Relaxed crystal structures

ThSiO4 (I41/amd), relaxed in PBE:
{"group": "I4_1/amd", "origin": 2, "cell": {"a": 7.197, "c": 6.351}, "sites": [["Th", "4a", 0, 0.75, 0.125], ["Si", "4b", 0, 0.25, 0.375], ["O", "16h", 0, 0.0736, 0.2084]]}

SiO2 (C2/c), relaxed in PBE:
{"group": "I2/a", "cell": {"a": 8.946, "b": 5.058, "c": 10.975, "beta": 90.43}, "sites": [["Si", "4e", 0.25, 0.9809, 0], ["Si", "8f", 0.0081, 0.2297, 0.1671], ["O", "8f", 0.9846, 0.0312, 0.2823], ["O", "8f", 0.1643, 0.1679, 0.0978], ["O", "8f", 0.8689, 0.2074, 0.0715]]}

SiO2 (Fdd2), relaxed in PBE:
{"group": "Fdd2", "cell": {"a": 9.402, "b": 14.738, "c": 4.757}, "sites": [["Si", "16b", 0.236, 0.0632, 0], ["O", "16b", 0.1862, 0.9946, 0.251], ["O", "16b", 0.3453, 0.1383, 0.1229]]}

SiO2 (I-42d), relaxed in PBE:
{"group": "I-42d", "cell": {"a": 9.551, "c": 4.509}, "sites": [["Si", "4a", 0, 0, 0], ["Si", "8d", 0.3506, 0.25, 0.125], ["O", "16e", 0.0641, 0.123, 0.7871], ["O", "8d", 0.6796, 0.25, 0.125]]}

SiO2 (I-42d), relaxed in PBE:
{"group": "I-42d", "cell": {"a": 9.96, "c": 5.281}, "sites": [["Si", "4a", 0, 0, 0], ["Si", "8d", 0.1592, 0.25, 0.125], ["O", "16e", 0.067, 0.1168, 0.1765], ["O", "8d", 0.7748, 0.25, 0.125]]}

SiO2 (Aea2), relaxed in PBE:
{"group": "Aea2", "cell": {"a": 10.885, "b": 8.892, "c": 4.84}, "sites": [["Si", "4a", 0, 0, 0], ["Si", "8b", 0.8352, 0.7554, 0.689], ["O", "8b", 0.7079, 0.7647, 0.8663], ["O", "8b", 0.9228, 0.8913, 0.7923], ["O", "8b", 0.9111, 0.597, 0.7073]]}
